Relaxed structures from a DFT study of an O vacancy near the interface of amorphous HfO2 on amorphous In3GaZn2O8

They can include metastable forms and reference structures, such as a clean host or a free molecule. Learned potentials proposed many of the starting structures, and made any amorphous part.

A reaction's end (Ga10H2Hf40In30O159Zn20, charge +2), relaxed in r2SCAN:
261
Lattice="11 0 0 0 11 0 0 0 26.6804" pbc="T T T"
O 4.345 5.727 0.334
In 1.729 9.248 0.277
O 5.073 -0.001 0.527
Ga 0.841 4.075 0.749
O 3.475 8.249 0.738
O 10.516 5.388 0.914
In 9.634 1.822 0.954
Zn 5.057 1.876 1.062
O 0.414 7.775 1.138
O 6.987 5.296 1.436
Zn 6.914 7.392 1.431
O 7.432 9.631 1.483
O 8.864 7.334 1.608
In 9.629 9.386 1.805
O 0.576 2.607 1.917
O 0.715 10.195 1.932
In 1.872 0.942 2.003
O 1.939 5.029 2.01
In 4.86 9.492 1.966
In 3.658 6.488 2.114
Zn 7.219 0.409 2.225
In 8.876 5.253 2.318
O 3.558 2.158 2.391
Ga 0.734 6.444 2.414
O 9.237 0.4 2.492
O 6.388 2.252 2.519
Zn 5.914 4.107 2.465
O 9.124 3.19 2.749
O 5.386 7.595 2.774
O 3.139 10.402 2.963
Zn 3.007 3.775 3.298
O 2.122 7.306 3.327
O 4.58 5 3.49
O 5.81 10.691 3.538
O 10.518 5.873 3.674
In 1.572 9.225 3.745
Zn 4.296 0.881 3.773
Zn 7.753 2.374 3.931
O 10.293 9.076 3.909
In 10.959 3.407 3.953
O 0.682 1.293 4.249
O 7.895 5.622 4.219
In 9.972 0.113 4.529
In 5.778 6.564 4.648
In 9.25 7.362 4.655
O 1.838 3.838 4.834
O 7.29 8.066 4.937
O 8.033 0.665 4.958
In 6.657 9.932 5.315
O 3.529 1.397 5.417
O 7.055 3.063 5.628
O 9.78 3.648 5.647
O 3.87 6.874 5.749
Ga 8.079 4.63 5.812
O 1.883 9.178 5.82
In 1.556 1.391 6.179
In 2.589 5.251 6.163
O 6.293 5.444 6.323
O 4.752 9.713 6.357
O 10.734 0.088 6.541
O 9.91 7.97 6.535
Ga 3.41 8.434 6.576
Zn 5.465 3.549 6.713
Ga 4.255 0.443 6.813
In 7.63 1.435 6.945
Zn 0.321 9.211 6.961
O 7.47 10.362 7.207
O 5.562 1.568 7.407
O 3.778 4.107 7.388
O 8.776 5.355 7.415
O 0.995 5.533 7.43
In 10.512 4.002 7.666
O 2.723 0.436 7.817
O 0.833 2.338 7.94
Ga 9.111 7.107 7.895
O 9.061 2.313 8.107
Zn 6.497 6.011 8.112
O 2.973 8.096 8.406
In 10.332 0.579 8.572
O 6.379 4.029 8.734
O 7.522 7.586 8.734
Zn 1.336 6.639 8.948
O 0.551 9.712 8.898
In 7.027 9.714 9.084
O 10.34 7.013 9.269
Zn 5.379 1.317 9.4
Zn 2.111 2.091 9.354
In 4.384 4.426 9.365
In 2.664 10.008 9.38
O 4.875 10.402 9.604
O 7.247 1.145 9.718
O 5.329 6.378 9.723
O 9.086 10.018 9.727
In 8.003 3.312 9.777
O 10.013 4.237 9.816
O 3.986 2.484 9.95
O 2.744 5.515 10.125
Ga 10.505 8.75 10.248
In 3.68 7.382 10.438
O 10.384 1.224 10.536
O 2.232 0.527 10.702
O 1.312 7.66 10.728
Ga 9.722 5.899 10.78
In 6.98 7.085 10.998
O 6.593 9.126 11.103
O 1.647 3.002 11.228
O 7.941 5.249 11.188
In 8.492 0.534 11.261
O 9.135 7.657 11.344
O 3.443 9.114 11.533
Ga 5.086 10.109 11.578
In 10.54 3.021 11.662
Zn 0.704 0.358 11.843
O 8.411 2.69 11.829
In 3.463 1.836 11.93
In 1.871 4.904 11.928
O 10.935 9.592 12.018
O 5.391 0.905 12.22
O 10.787 5.211 12.178
O 4.346 3.962 12.312
H 5.249 3.615 12.419
O 5.443 6.881 12.507
In 1.543 8.28 12.71
Zn 7.896 4.243 12.953
In 9.264 8.77 13.124
O 8.101 10.653 13.055
O 10.802 1.484 13.165
O 2.738 6.386 13.168
Ga 4.474 5.577 13.275
O 2.574 0.951 13.588
O 5.18 9.86 13.626
H 6.434 4.202 13.69
O 10.87 7.457 13.813
O 1.231 3.933 13.899
Zn 5.944 8.099 13.978
O 7.8 7.771 14.102
Hf 6.368 0.412 14.209
O 9.155 4.606 14.388
Hf 10.982 5.561 14.394
Zn 3.388 10.359 14.388
O 2.321 8.698 14.642
Zn 9.771 0.722 14.717
Hf 1.177 2.058 14.691
O 5.239 1.997 15.018
O 4.388 5.352 15.081
O 8.063 0.436 15.412
O 0.471 10.947 15.393
Zn 8.291 6.743 15.583
Hf 3.15 7.083 15.558
O 10.434 2.463 15.655
O 4.955 8.014 15.667
Hf 5.78 3.916 15.778
O 1.504 5.911 15.855
O 5.796 10.786 16.13
O 2.477 2.425 16.21
O 9.998 5.963 16.239
O 7.466 2.814 16.334
O 6.975 5.437 16.343
O 3.082 10.743 16.307
Hf 9.214 3.885 16.428
Hf 1.316 9.784 16.733
Hf 4.333 1.235 16.831
O 7.645 7.95 17.069
Hf 5.826 8.971 17.226
Hf 7.793 0.946 17.335
O 4.713 3.43 17.32
O 2.523 7.89 17.33
O 10.801 8.294 17.386
O 0.109 4.134 17.59
Hf 0.601 6.394 17.672
O 9.495 10.706 17.671
Hf 1.978 3.332 17.916
O 9.22 2.11 18.247
O 8.618 4.679 18.207
O 5.936 1.297 18.294
Hf 7.078 6.047 18.342
O 5.298 7.41 18.412
Hf 9.044 8.829 18.355
O 4.504 9.933 18.53
O 7.229 10.065 18.509
O 1.274 10.706 18.494
O 3.362 1.913 18.652
O 2.172 5.194 18.703
O 0.875 2.157 19.127
Hf 10.462 0.588 19.268
O 5.973 4.837 19.326
Hf 10.034 3.704 19.449
Hf 3.623 8.184 19.426
Hf 5.25 3.019 19.462
O 10.671 5.895 19.505
O 8.335 7.207 19.5
O 1.506 7.747 19.768
O 10.011 9.508 20.009
Hf 2.5 0.71 20.103
Hf 5.9 10.73 20.05
O 6.832 2.443 20.504
O 4.513 1.061 20.724
O 9.809 1.972 20.718
O 8.693 4.526 20.725
Hf 1.531 5.803 20.655
O 3.636 6.576 20.651
O 2.718 9.749 20.751
O 5.078 9.055 20.914
O 0.631 0.211 21.017
O 0.477 4.016 21.037
O 4.295 3.702 21.142
Hf 9.29 6.364 21.164
Hf 0.707 9.096 21.216
O 7.338 10.662 21.386
O 2.295 1.952 21.722
O 0.105 6.993 21.885
Hf 7.5 3.485 22.009
Hf 0.309 2.166 22.103
O 8.029 7.626 22.106
Hf 4.406 5.506 22.229
O 6.418 5.203 22.395
O 2.264 5.651 22.539
Hf 3.908 9.149 22.62
Hf 4.153 2.164 22.666
Hf 8.207 9.54 22.684
O 1.968 8.575 22.833
O 10.223 9.409 22.807
O 4.2 0.049 23.123
O 8.864 5.37 23.087
O 6.196 2.362 23.256
O 8.907 2.617 23.289
O 4.806 7.376 23.277
O 4.035 4.061 23.625
O 0.601 0.683 23.734
O 0.448 3.264 23.825
Hf 7.266 6.589 23.818
Hf 1.356 6.873 23.841
O 7.275 8.65 24.28
O 8.618 10.926 24.273
O 3.219 1.847 24.57
Hf 9.731 4.209 24.558
Hf 7.522 1.709 24.698
Hf 10.513 10.251 24.706
O 6.137 0.19 24.935
O 10.937 5.912 24.912
O 3.755 9.203 24.866
O 5.76 5.794 25.004
O 2.808 6.302 25.058
Hf 4.131 0.125 25.274
Hf 1.181 1.893 25.281
O 0.593 8.503 25.251
O 8.054 3.509 25.509
O 8.412 6.262 25.506
Hf 3.865 4.304 25.599
Hf 4.49 7.377 25.602
Hf 7.285 9.883 26.086
O 10.854 0.559 26.22
O 10.606 3.117 26.202
O 9.296 9.145 26.228
O 5.311 3.131 26.329
O 2.177 3.508 26.294
Zn 6.761 4.685 26.31
Hf 10.041 7.114 26.362
O 2.391 0.307 26.52
O 6.041 8.285 26.572
O 7.923 0.957 26.668

A reaction's end (Ga10H2Hf40In30O159Zn20, charge +2), relaxed in r2SCAN:
261
Lattice="11 0 0 0 11 0 0 0 26.6804" pbc="T T T"
O 4.337 5.758 0.332
In 1.724 9.263 0.275
O 5.081 0.011 0.51
Ga 0.833 4.093 0.748
O 3.477 8.272 0.727
O 10.5 5.398 0.897
In 9.628 1.838 0.957
Zn 5.067 1.879 1.082
O 0.409 7.787 1.127
O 7.002 5.305 1.422
Zn 6.903 7.392 1.425
O 7.416 9.666 1.483
O 8.852 7.348 1.575
In 9.611 9.394 1.795
O 0.579 2.619 1.91
O 0.694 10.22 1.907
In 1.875 0.962 1.99
O 1.938 5.061 1.984
In 4.863 9.513 1.963
In 3.657 6.515 2.121
Zn 7.216 0.42 2.291
In 8.882 5.267 2.33
O 3.568 2.164 2.412
Zn 5.922 4.12 2.449
Ga 0.734 6.463 2.412
O 9.23 0.41 2.476
O 6.422 2.274 2.504
O 9.141 3.203 2.755
O 5.389 7.615 2.762
O 3.126 10.416 2.928
Zn 3.023 3.804 3.283
O 2.114 7.344 3.307
O 4.599 5.021 3.466
O 5.778 10.712 3.547
O 10.507 5.912 3.662
In 1.538 9.256 3.707
Zn 4.241 0.87 3.818
Zn 7.751 2.437 3.95
O 10.264 9.084 3.891
In 10.987 3.392 3.974
O 7.892 5.622 4.234
O 0.683 1.277 4.252
In 9.944 0.124 4.502
In 5.774 6.575 4.654
In 9.24 7.373 4.665
O 1.851 3.929 4.783
O 8.003 0.686 4.929
O 7.285 8.088 4.897
In 6.637 9.94 5.314
O 3.482 1.338 5.477
O 9.786 3.643 5.641
O 7.047 3.096 5.657
O 3.84 6.901 5.673
Ga 8.09 4.647 5.845
O 1.863 9.308 5.767
In 1.528 1.166 6.211
In 2.597 5.263 6.188
O 6.315 5.497 6.353
O 4.753 9.7 6.351
O 10.659 0.031 6.51
Ga 3.363 8.456 6.517
O 9.92 7.912 6.554
Zn 5.487 3.587 6.817
Ga 4.247 0.407 6.876
In 7.631 1.437 6.923
Zn 0.321 9.168 6.96
O 7.474 10.362 7.2
O 5.566 1.565 7.384
O 3.811 4.207 7.46
O 8.812 5.29 7.461
O 1.02 5.501 7.481
In 10.569 3.958 7.659
O 2.735 0.314 7.909
O 0.833 2.236 7.924
Ga 9.171 7.024 7.932
O 9.065 2.309 8.088
Zn 6.386 6.045 8.153
O 2.86 8.072 8.264
In 10.297 0.565 8.543
O 7.558 7.533 8.746
O 6.335 4.072 8.795
O 0.495 9.753 8.861
Zn 1.493 6.692 8.959
In 7.024 9.643 9.056
Zn 2.148 1.918 9.309
O 10.434 6.994 9.293
Zn 5.413 1.302 9.361
In 4.314 4.458 9.486
In 2.64 9.783 9.492
O 4.969 10.372 9.59
O 7.266 1.225 9.733
O 9.044 10.008 9.724
In 8.006 3.328 9.759
O 10.028 4.206 9.818
O 5.277 6.429 9.803
O 3.987 2.438 9.857
Ga 10.51 8.769 10.225
O 2.674 5.603 10.252
O 10.395 1.191 10.517
O 1.399 8.002 10.68
O 2.318 0.42 10.76
Ga 9.811 5.867 10.782
In 7.023 7.049 10.954
In 3.763 7.198 11.067
O 6.665 9.08 11.144
In 8.501 0.526 11.232
O 1.669 2.935 11.198
O 7.986 5.223 11.191
O 9.166 7.612 11.323
Ga 5.174 10.113 11.527
In 10.615 3.001 11.603
O 3.581 9.145 11.649
Zn 0.714 0.332 11.766
O 8.483 2.66 11.847
In 3.565 1.877 11.858
O 10.806 9.634 12.046
In 2.074 4.75 12.126
O 4.121 3.998 12.156
O 10.872 5.194 12.192
O 5.473 0.86 12.252
O 5.435 6.735 12.526
In 1.373 8.311 12.753
Zn 8.046 4.223 12.894
O 8.077 10.633 13.027
In 9.157 8.734 13.091
O 10.927 1.451 13.158
Ga 5.056 5.088 13.232
O 2.627 6.561 13.182
O 2.887 1.15 13.718
H 6.452 4.233 13.662
O 5.28 9.815 13.719
O 10.751 7.464 13.862
O 1.251 3.915 13.974
Zn 5.897 7.992 13.992
O 7.75 7.663 14.082
Hf 6.452 0.345 14.156
Zn 3.424 10.331 14.329
O 9.119 4.593 14.414
Hf 10.968 5.552 14.377
H 4.223 1.916 14.457
O 2.269 8.767 14.627
Zn 9.848 0.696 14.705
Hf 1.227 2.023 14.711
O 5.084 1.999 14.966
O 4.382 5.248 14.952
Hf 3.123 7.007 15.318
O 8.139 0.388 15.382
O 0.558 10.961 15.382
O 10.459 2.448 15.642
Zn 8.315 6.729 15.608
O 4.898 7.957 15.672
O 1.5 5.897 15.817
Hf 5.742 3.96 15.901
O 7.406 2.782 16.232
O 10.001 5.925 16.241
O 5.892 10.886 16.184
O 2.513 2.358 16.274
O 3.148 10.672 16.282
Hf 9.227 3.832 16.431
O 6.874 5.495 16.375
Hf 1.363 9.727 16.714
Hf 4.295 1.118 16.998
O 7.63 7.966 17.045
O 2.472 7.85 17.233
Hf 5.802 8.973 17.188
Hf 7.774 0.901 17.299
O 4.69 3.416 17.394
O 10.785 8.298 17.358
O 0.119 4.117 17.588
Hf 0.65 6.429 17.648
O 9.482 10.713 17.661
Hf 1.978 3.329 17.935
O 9.204 2.133 18.179
O 8.58 4.676 18.171
Hf 9.041 8.834 18.34
O 5.965 1.315 18.363
Hf 7.068 6.073 18.372
O 5.307 7.478 18.437
O 4.484 10.024 18.475
O 7.219 10.055 18.5
O 1.293 10.695 18.474
O 3.36 1.902 18.712
O 2.182 5.194 18.706
O 0.88 2.151 19.131
Hf 10.473 0.593 19.238
O 5.943 4.877 19.339
Hf 10.014 3.715 19.432
Hf 3.61 8.21 19.423
Hf 5.255 3.04 19.517
O 10.67 5.905 19.476
O 8.337 7.227 19.497
O 1.501 7.755 19.73
O 10.014 9.516 19.987
Hf 2.488 0.714 20.148
Hf 5.911 10.752 20.052
O 6.841 2.504 20.541
Hf 1.521 5.81 20.639
O 3.627 6.614 20.646
O 9.799 1.978 20.674
O 8.671 4.552 20.691
O 2.706 9.751 20.748
O 4.522 1.077 20.754
O 5.057 9.082 20.88
O 0.612 0.216 21.012
O 0.451 4.029 21.026
O 4.26 3.726 21.154
Hf 9.294 6.374 21.153
Hf 0.693 9.099 21.206
O 7.345 10.679 21.38
O 2.276 1.964 21.746
O 0.106 7.01 21.863
Hf 7.518 3.538 22.046
Hf 0.274 2.176 22.105
O 8.038 7.633 22.1
Hf 4.389 5.533 22.238
O 6.401 5.233 22.395
O 2.252 5.664 22.526
Hf 3.901 9.163 22.619
Hf 4.15 2.186 22.682
Hf 8.211 9.548 22.678
O 1.963 8.59 22.824
O 10.226 9.414 22.795
O 4.188 0.062 23.122
O 8.85 5.354 23.06
O 6.2 2.391 23.257
O 8.945 2.618 23.269
O 4.803 7.398 23.263
O 4.035 4.085 23.635
O 0.59 0.701 23.724
O 0.456 3.285 23.817
Hf 7.259 6.609 23.817
Hf 1.356 6.89 23.84
O 8.626 10.934 24.249
O 7.269 8.668 24.267
O 3.222 1.863 24.574
Hf 9.739 4.227 24.558
Hf 7.537 1.71 24.68
Hf 10.513 10.263 24.703
O 6.138 0.207 24.917
O 10.935 5.929 24.898
O 3.752 9.217 24.856
O 5.758 5.819 25.005
O 2.809 6.32 25.045
O 0.591 8.518 25.243
Hf 4.13 0.139 25.274
Hf 1.178 1.909 25.274
O 8.037 3.531 25.461
O 8.419 6.27 25.478
Hf 3.858 4.326 25.612
Hf 4.489 7.398 25.611
Hf 7.278 9.91 26.09
O 10.853 0.574 26.208
O 10.595 3.127 26.194
O 9.287 9.163 26.217
O 2.165 3.524 26.287
Zn 6.757 4.688 26.302
O 5.293 3.161 26.361
Hf 10.033 7.129 26.359
O 2.39 0.323 26.511
O 7.937 0.979 26.633
O 6.048 8.301 26.563

A reaction's end (Ga10H2Hf40In30O159Zn20, charge +2), relaxed in r2SCAN:
261
Lattice="11 0 0 0 11 0 0 0 26.6804" pbc="T T T"
O 4.332 5.731 0.343
In 1.722 9.254 0.277
O 5.067 0.001 0.526
Ga 0.837 4.081 0.75
O 3.465 8.251 0.742
O 10.512 5.393 0.915
In 9.625 1.829 0.951
Zn 5.052 1.877 1.06
O 0.401 7.783 1.141
O 6.975 5.296 1.436
Zn 6.904 7.393 1.435
O 7.43 9.634 1.482
O 8.854 7.332 1.61
In 9.622 9.386 1.801
O 0.563 2.616 1.914
O 0.707 10.204 1.926
In 1.863 0.953 2.012
O 1.927 5.025 2.028
In 4.853 9.494 1.966
In 3.648 6.489 2.124
Zn 7.218 0.415 2.229
In 8.864 5.254 2.317
O 3.549 2.172 2.384
Ga 0.724 6.448 2.412
O 9.234 0.403 2.483
O 6.373 2.253 2.531
Zn 5.901 4.108 2.464
O 9.111 3.192 2.744
O 5.378 7.597 2.776
O 3.137 10.414 2.958
Zn 3.004 3.774 3.324
O 2.11 7.314 3.322
O 4.574 5.002 3.495
O 5.81 10.691 3.53
O 10.51 5.868 3.673
In 1.561 9.235 3.726
Zn 4.309 0.896 3.756
Zn 7.74 2.397 3.942
In 10.96 3.424 3.943
O 10.283 9.079 3.902
O 0.692 1.299 4.221
O 7.88 5.619 4.221
In 9.974 0.127 4.509
In 5.777 6.562 4.651
In 9.245 7.363 4.651
O 8.03 0.672 4.944
O 1.841 3.821 4.872
O 7.287 8.065 4.926
In 6.663 9.933 5.304
O 3.547 1.435 5.397
O 7.033 3.074 5.647
O 9.762 3.634 5.624
O 3.868 6.88 5.732
Ga 8.059 4.636 5.821
O 1.875 9.2 5.795
In 1.567 1.427 6.148
In 2.627 5.235 6.205
O 6.286 5.465 6.348
O 4.749 9.738 6.318
O 10.74 0.101 6.508
O 9.882 7.984 6.535
Ga 3.408 8.457 6.524
Ga 4.267 0.47 6.783
Zn 5.47 3.571 6.817
In 7.634 1.429 6.926
Zn 0.312 9.212 6.936
O 7.469 10.357 7.204
O 5.575 1.569 7.415
O 8.783 5.351 7.408
O 0.965 5.558 7.367
O 3.797 4.171 7.509
In 10.526 4 7.62
O 2.739 0.472 7.79
O 0.848 2.342 7.924
Ga 9.075 7.108 7.883
O 9.069 2.314 8.084
Zn 6.426 6.024 8.148
O 2.977 8.153 8.348
In 10.348 0.583 8.534
O 7.491 7.582 8.739
O 6.358 4.058 8.774
Zn 1.268 6.57 8.945
O 0.557 9.744 8.86
In 7.037 9.716 9.094
Zn 2.147 2.081 9.341
O 10.318 7.04 9.25
In 2.664 10.051 9.339
Zn 5.407 1.281 9.399
In 4.381 4.422 9.55
O 4.891 10.368 9.615
O 7.274 1.135 9.714
In 8.025 3.321 9.724
O 9.098 10.001 9.722
O 10.062 4.25 9.763
O 5.304 6.397 9.818
O 4.022 2.438 9.934
O 2.649 5.551 10.092
Ga 10.537 8.778 10.241
In 3.588 7.425 10.301
O 10.432 1.175 10.503
O 2.321 0.512 10.73
Ga 9.786 5.918 10.744
O 1.291 7.751 10.668
In 6.997 7.108 11.013
O 7.986 5.264 11.077
O 6.63 9.146 11.14
In 8.533 0.528 11.248
O 1.678 2.985 11.159
O 9.158 7.648 11.377
In 10.624 3 11.534
O 3.495 9.043 11.578
Ga 5.091 10.092 11.598
Zn 0.787 0.366 11.847
O 8.483 2.71 11.76
In 3.566 1.94 11.961
In 1.995 4.838 11.993
O 10.958 9.616 12.034
O 4.129 4.105 12.159
O 10.81 5.18 12.165
O 5.425 0.882 12.259
O 5.805 6.68 12.735
In 1.576 8.286 12.687
Zn 8.267 4.361 12.758
O 10.838 1.51 13.121
H 6.011 3.609 13.056
In 9.314 8.792 13.138
O 8.163 10.722 13.079
Ga 4.486 5.559 13.2
O 2.791 6.485 13.205
H 6.6 3.487 13.525
O 2.607 0.991 13.576
O 5.195 9.829 13.649
O 10.915 7.426 13.794
O 1.261 3.95 13.903
Zn 6.007 8.087 14.049
Hf 6.366 0.4 14.223
O 7.886 8.014 14.312
O 9.027 4.739 14.402
Hf 10.992 5.554 14.401
Zn 3.386 10.371 14.362
Zn 9.739 0.759 14.629
Hf 1.175 2.059 14.68
O 2.287 8.738 14.656
O 4.405 5.297 15.021
O 5.228 2.001 15.083
O 8.056 0.505 15.417
O 0.445 10.998 15.392
Hf 3.142 7.078 15.492
O 10.398 2.551 15.562
Zn 8.29 6.727 15.602
O 4.942 7.982 15.692
O 1.511 5.899 15.847
Hf 5.688 3.918 15.893
O 5.797 10.767 16.142
O 2.461 2.404 16.221
O 10.013 5.946 16.242
O 3.072 10.722 16.294
O 7.427 2.851 16.363
O 6.928 5.447 16.368
Hf 9.186 3.9 16.451
Hf 1.291 9.782 16.703
Hf 4.303 1.185 16.858
O 7.624 7.921 17.123
Hf 5.82 8.959 17.239
Hf 7.782 0.96 17.339
O 2.491 7.873 17.301
O 4.612 3.481 17.398
O 10.784 8.296 17.375
O 0.122 4.126 17.595
Hf 0.627 6.409 17.674
O 9.475 10.711 17.677
Hf 1.994 3.335 17.922
O 9.235 2.133 18.207
O 8.62 4.7 18.223
O 5.924 1.313 18.295
Hf 7.07 6.058 18.369
O 5.281 7.413 18.44
Hf 9.035 8.831 18.362
O 4.488 9.946 18.524
O 7.217 10.07 18.517
O 1.267 10.699 18.477
O 3.353 1.881 18.657
O 2.176 5.201 18.715
O 0.885 2.156 19.133
Hf 10.467 0.59 19.254
O 5.973 4.825 19.341
Hf 10.046 3.71 19.449
Hf 3.603 8.188 19.421
Hf 5.236 3.012 19.496
O 10.673 5.895 19.506
O 8.334 7.213 19.527
O 1.492 7.746 19.756
O 10.008 9.511 20.009
Hf 2.491 0.704 20.112
Hf 5.894 10.731 20.058
O 6.829 2.439 20.517
O 4.509 1.067 20.734
O 9.806 1.971 20.7
O 8.697 4.521 20.732
Hf 1.525 5.804 20.658
O 3.623 6.594 20.668
O 2.706 9.744 20.751
O 5.067 9.063 20.913
O 0.621 0.209 21.014
O 0.475 4.015 21.042
O 4.273 3.707 21.155
Hf 9.287 6.361 21.171
Hf 0.695 9.094 21.216
O 7.329 10.662 21.394
O 2.286 1.946 21.731
O 0.1 6.997 21.888
Hf 7.497 3.493 22.017
Hf 0.298 2.161 22.102
O 8.028 7.623 22.12
Hf 4.394 5.514 22.241
O 6.406 5.206 22.398
O 2.254 5.65 22.546
Hf 3.899 9.148 22.621
Hf 4.142 2.166 22.677
Hf 8.199 9.538 22.691
O 1.959 8.577 22.834
O 10.215 9.411 22.808
O 4.188 0.047 23.127
O 8.85 5.364 23.093
O 6.188 2.367 23.261
O 8.905 2.612 23.285
O 4.8 7.379 23.282
O 4.028 4.064 23.633
O 0.594 0.683 23.735
O 0.443 3.263 23.823
Hf 7.255 6.591 23.824
Hf 1.349 6.876 23.846
O 7.263 8.652 24.286
O 8.611 10.926 24.276
O 3.213 1.848 24.576
Hf 9.73 4.205 24.556
Hf 7.514 1.708 24.698
Hf 10.506 10.252 24.708
O 6.128 0.192 24.934
O 10.925 5.915 24.911
O 3.744 9.202 24.869
O 5.747 5.796 25.011
O 2.8 6.306 25.063
Hf 4.123 0.124 25.277
Hf 1.175 1.895 25.283
O 0.585 8.505 25.253
O 8.049 3.509 25.504
O 8.399 6.268 25.512
Hf 3.861 4.308 25.607
Hf 4.479 7.38 25.611
Hf 7.276 9.886 26.089
O 10.844 0.564 26.218
O 10.601 3.122 26.201
O 9.288 9.146 26.227
O 5.307 3.136 26.333
O 2.17 3.512 26.295
Zn 6.76 4.686 26.309
Hf 10.031 7.116 26.362
O 2.382 0.311 26.519
O 6.031 8.29 26.579
O 7.912 0.962 26.669
